Relaxed structures from a DFT study of these cases:
- tricarbonyl(cycloheptatriene)molybdenum adsorbed on a full inhibitor layer of ethanol (bound by EtOH + OH* → C2H5O* + H2O; 5.4 per nm²) on amorphous Al2O3 with 7.2 OH per nm²
- the reaction [C2H5O]* + Mo(cht)(CO)3 → [C2H5O]Mo(cht)(CO)2* + CO (Mo(cht)(CO)3 = tricarbonyl(cycloheptatriene)molybdenum) at a full inhibitor layer of ethanol (bound by EtOH + OH* → C2H5O* + H2O; 5.4 per nm²) on amorphous Al2O3 with 7.2 OH per nm²
- the reaction Mo(cht)(CO)3 → Mo(cht)(CO)2* + CO (Mo(cht)(CO)3 = tricarbonyl(cycloheptatriene)molybdenum) at a full inhibitor layer of ethanol (bound by EtOH + OH* → C2H5O* + H2O; 5.4 per nm²) on amorphous Al2O3 with 7.2 OH per nm²
- tricarbonyl(cycloheptatriene)molybdenum adsorbed on a full inhibitor layer of ethanol (bound by EtOH + OH* → C2H5O* + H2O; 5.4 per nm²), less one molecule per cell, on amorphous Al2O3 with 7.2 OH per nm²
- the reaction [C2H5O]* + Mo(cht)(CO)3 → [C2H5O]Mo(cht)(CO)2* + CO (Mo(cht)(CO)3 = tricarbonyl(cycloheptatriene)molybdenum) at a full inhibitor layer of ethanol (bound by EtOH + OH* → C2H5O* + H2O; 5.4 per nm²), less one molecule per cell, on amorphous Al2O3 with 7.2 OH per nm²
- the reaction Mo(cht)(CO)3 → Mo(cht)(CO)2* + CO (Mo(cht)(CO)3 = tricarbonyl(cycloheptatriene)molybdenum) at a full inhibitor layer of ethanol (bound by EtOH + OH* → C2H5O* + H2O; 5.4 per nm²), less one molecule per cell, on amorphous Al2O3 with 7.2 OH per nm²

They can include metastable forms and reference structures, such as a clean host or a free molecule. Learned potentials proposed many of the starting structures, and made any amorphous part.

A slab (Al36C20H42MoO64), relaxed in r2SCAN+rVV10 with the first 52 atoms held:
163
Lattice="10.3634 0 0 -0.0736 10.699 0 0 0 32.5" pbc="T T F"
H 0.559 4.656 6
H 9.607 0.713 6.199
H 5.632 10.403 6.731
O 0.467 5.129 6.829
O 9.748 10.666 6.761
H 9.216 6.821 7.071
O 5.081 10.394 7.52
H 5.85 3.325 7.611
H 1.074 0.032 7.696
O 8.667 6.339 7.703
O 9.895 2.857 7.856
O 7.309 9.059 7.923
O 7.394 1.112 8.008
O 5.21 2.731 8.013
O 2.407 3.369 8.13
Al 9.449 4.684 8.081
Al 1.776 5.05 8.104
O 2.843 6.349 8.106
Al 8.641 10.293 8.097
O 1.708 0.529 8.281
Al 1.059 2.227 8.485
Al 5.694 1.061 8.626
O 7.882 4.029 8.639
O 9.609 8.793 8.656
Al 8.473 2.212 8.85
Al 5.698 9.097 8.78
Al 8.071 7.672 8.858
O 3.776 9.044 9.201
Al 3.864 3.176 9.336
O 0.419 4.942 9.326
O 9.387 0.712 9.424
Al 3.141 7.388 9.432
O 4.031 1.361 9.509
O 6.329 7.542 9.528
Al 2.936 10.63 9.5
O 5.972 10.427 9.972
Al 6.879 4.149 10.114
O 0.801 2.328 10.245
O 5.134 4.168 10.174
Al 10.305 8.272 10.16
O 1.593 7.613 10.329
O 9.011 7.104 10.36
O 7.605 2.534 10.503
O 2.728 4.054 10.619
Al 0.226 0.58 10.739
O 4.096 6.629 10.674
Al 0.954 4.024 10.781
O 1.936 10.629 10.955
O 7.274 5.504 11.122
Al 5.875 6.843 11.183
O 9.971 9.604 11.252
Al 4.009 4.947 11.604
Al 5.885 10.109 11.635
Al 8.887 5.925 11.727
O 10.079 4.56 11.965
Al 8.01 1.814 12.089
Al 1.999 7.28 12.077
O 9.724 1.298 12.21
O 6.366 8.443 12.202
O 4.384 10.567 12.469
O 6.867 0.552 12.584
O 2.486 5.647 12.582
O 5.236 5.972 12.62
O 4.513 3.573 12.734
O 0.298 7.457 12.688
Al 2.555 10.421 12.689
Al 10.105 9.163 12.908
O 2.753 8.552 13.038
O 7.618 3.106 13.184
O 2.292 1.49 13.311
O 8.646 5.939 13.538
O 0.904 10.262 13.536
Al 0.373 1.249 13.728
Al 3.531 2.572 13.76
Al 6.02 3.377 13.767
Al 9.7 4.359 13.859
Al 7.077 8.489 13.883
Al 5.385 0.264 13.989
O 8.821 8.662 13.966
Al 2.281 5.439 14.318
Al 5.163 6.162 14.323
O 0.138 2.867 14.392
Al 9.974 7.042 14.436
O 5.074 1.932 14.476
O 0.588 5.507 14.586
O 6.589 9.978 14.779
O 3.84 10.066 14.84
O 2.941 3.864 14.892
O 6.019 4.719 14.911
O 3.523 6.628 14.86
O 6.501 7.157 14.857
Al 2.848 8.379 14.9
O 9.426 0.796 14.996
O 1.03 8.045 15.184
Al 7.62 5.634 15.335
O 8.643 4.154 15.377
Al 9.202 2.506 15.733
Al 8.002 10.614 15.685
H 3.741 10.199 15.797
O 8.932 6.829 15.919
H 0.985 8.008 16.152
O 7.603 1.554 16.346
C 2.734 3.462 16.281
H 8.633 7.676 16.314
H 3.172 2.465 16.376
H 1.659 3.389 16.451
O 2.992 8.617 16.68
H 4.971 0.829 16.8
O 8.312 9.377 16.875
H 6.232 2.937 16.979
H 4.477 4.486 17.041
H 1.998 0.923 17.109
H 10.041 0.488 17.191
C 3.406 4.414 17.239
H 2.97 5.411 17.184
H 5.009 8.73 17.159
C 6.686 2.01 17.341
O 7.217 5.366 17.31
O 9.997 2.549 17.396
H 4.277 7.151 17.376
C 4.076 8.229 17.478
C 5.616 0.993 17.664
O 0.794 6.493 17.767
C 0.014 1.254 17.89
C 8.108 4.861 17.945
H 6.039 0.034 17.971
C 1.505 1.06 18.072
C 0.177 5.565 18.084
H 7.258 2.255 18.245
H 3.256 4.048 18.259
C 8.454 9.422 18.277
H 4.99 1.364 18.48
H 9.521 9.416 18.543
H 1.683 0.146 18.644
H 1.967 1.901 18.594
H 6.73 8.172 18.628
H 8.269 7.309 18.654
H 8.036 10.358 18.677
H 9.847 1.082 18.826
Mo 9.5 4.139 18.94
C 7.775 8.239 18.934
C 3.791 8.548 18.934
H 3.678 9.626 19.075
H 2.859 8.065 19.238
H 4.596 8.197 19.585
H 7.818 8.339 20.023
H 10.009 6.679 20.391
H 0.516 1.603 20.521
H 2.081 3.293 20.607
C 9.943 5.612 20.584
H 8.539 1.689 20.748
C 0.121 2.593 20.722
H 7.817 5.859 20.698
C 9.05 2.644 20.774
C 1.051 3.591 20.775
C 8.628 5.146 20.792
H 7.169 3.603 20.885
C 8.239 3.786 20.872
H 1.682 5.608 20.888
C 0.824 5.01 21.203
H 0.786 5.077 22.299
O 2.3 9.273 23.862
C 2.871 9.959 24.548

A slab (Al36C19H42MoO63), relaxed in r2SCAN+rVV10 with the first 52 atoms held:
161
Lattice="10.3634 0 0 -0.0736 10.699 0 0 0 32.5" pbc="T T F"
H 0.559 4.656 6
H 9.607 0.713 6.199
H 5.632 10.403 6.731
O 0.467 5.129 6.829
O 9.748 10.666 6.761
H 9.216 6.821 7.071
O 5.081 10.394 7.52
H 5.85 3.325 7.611
H 1.074 0.032 7.696
O 8.667 6.339 7.703
O 9.895 2.857 7.856
O 7.309 9.059 7.923
O 7.394 1.112 8.008
O 5.21 2.731 8.013
O 2.407 3.369 8.13
Al 9.449 4.684 8.081
Al 1.776 5.05 8.104
O 2.843 6.349 8.106
Al 8.641 10.293 8.097
O 1.708 0.529 8.281
Al 1.059 2.227 8.485
Al 5.694 1.061 8.626
O 7.882 4.029 8.639
O 9.609 8.793 8.656
Al 8.473 2.212 8.85
Al 5.698 9.097 8.78
Al 8.071 7.672 8.858
O 3.776 9.044 9.201
Al 3.864 3.176 9.336
O 0.419 4.942 9.326
O 9.387 0.712 9.424
Al 3.141 7.388 9.432
O 4.031 1.361 9.509
O 6.329 7.542 9.528
Al 2.936 10.63 9.5
O 5.972 10.427 9.972
Al 6.879 4.149 10.114
O 0.801 2.328 10.245
O 5.134 4.168 10.174
Al 10.305 8.272 10.16
O 1.593 7.613 10.329
O 9.011 7.104 10.36
O 7.605 2.534 10.503
O 2.728 4.054 10.619
Al 0.226 0.58 10.739
O 4.096 6.629 10.674
Al 0.954 4.024 10.781
O 1.936 10.629 10.955
O 7.274 5.504 11.122
Al 5.875 6.843 11.183
O 9.971 9.604 11.252
Al 4.009 4.947 11.604
Al 5.885 10.109 11.635
Al 8.887 5.925 11.726
O 10.079 4.559 11.964
Al 8.01 1.815 12.089
Al 2 7.28 12.077
O 9.725 1.298 12.21
O 6.366 8.443 12.202
O 4.384 10.567 12.469
O 6.868 0.552 12.584
O 2.486 5.647 12.582
O 5.236 5.972 12.621
O 4.514 3.573 12.734
O 0.299 7.457 12.688
Al 2.555 10.421 12.688
Al 10.105 9.163 12.908
O 2.754 8.552 13.038
O 7.619 3.106 13.185
O 2.292 1.49 13.31
O 8.646 5.939 13.538
O 0.904 10.262 13.535
Al 0.373 1.248 13.727
Al 3.531 2.572 13.759
Al 6.021 3.377 13.768
Al 9.699 4.359 13.859
Al 7.077 8.487 13.882
Al 5.385 0.263 13.99
O 8.82 8.662 13.967
Al 2.281 5.439 14.317
Al 5.163 6.161 14.324
O 0.137 2.867 14.392
Al 9.974 7.042 14.435
O 5.074 1.932 14.475
O 0.587 5.507 14.585
O 6.589 9.976 14.777
O 3.841 10.066 14.841
O 2.941 3.864 14.891
O 6.02 4.718 14.913
O 3.523 6.627 14.86
O 6.501 7.156 14.858
Al 2.848 8.379 14.901
O 9.426 0.795 14.994
O 1.03 8.046 15.183
Al 7.62 5.633 15.338
O 8.643 4.154 15.378
Al 9.201 2.505 15.73
Al 8.002 10.611 15.682
H 3.745 10.197 15.799
O 8.932 6.829 15.919
H 0.985 8.007 16.151
O 7.601 1.552 16.341
C 2.734 3.46 16.279
H 8.632 7.676 16.314
H 3.158 2.457 16.369
H 1.658 3.399 16.453
O 2.992 8.616 16.681
H 4.954 0.869 16.797
O 8.309 9.376 16.875
H 1.952 0.906 17.032
H 6.255 2.943 17.008
H 4.491 4.461 17.034
H 9.993 0.482 17.21
C 3.421 4.399 17.238
H 2.995 5.402 17.19
H 5.007 8.726 17.17
C 6.696 2.003 17.349
O 7.223 5.363 17.316
O 9.992 2.544 17.395
H 4.273 7.146 17.375
C 4.073 8.223 17.482
C 5.611 0.996 17.657
O 0.813 6.474 17.733
H 6.021 0.022 17.934
C 0.003 1.248 17.889
C 1.496 1.028 18.015
C 8.116 4.861 17.95
C 0.189 5.554 18.059
H 7.276 2.222 18.255
H 3.273 4.029 18.256
C 8.444 9.422 18.277
H 5.003 1.355 18.491
H 1.99 1.849 18.539
H 9.511 9.418 18.548
H 1.678 0.097 18.559
H 6.722 8.169 18.624
H 8.262 7.31 18.656
H 8.024 10.358 18.675
H 9.868 1.092 18.844
Mo 9.517 4.139 18.934
C 7.766 8.239 18.934
C 3.781 8.534 18.939
H 3.669 9.611 19.087
H 2.846 8.051 19.234
H 4.581 8.177 19.593
H 7.805 8.341 20.023
H 10.053 6.692 20.349
H 0.583 1.621 20.51
H 2.143 3.317 20.542
C 9.996 5.627 20.552
C 0.189 2.612 20.71
C 1.116 3.613 20.73
H 7.873 5.87 20.719
H 8.61 1.703 20.789
C 9.119 2.661 20.795
C 8.688 5.16 20.8
H 1.743 5.633 20.805
H 7.237 3.614 20.943
C 8.305 3.8 20.902
C 0.894 5.036 21.147
H 0.881 5.116 22.243
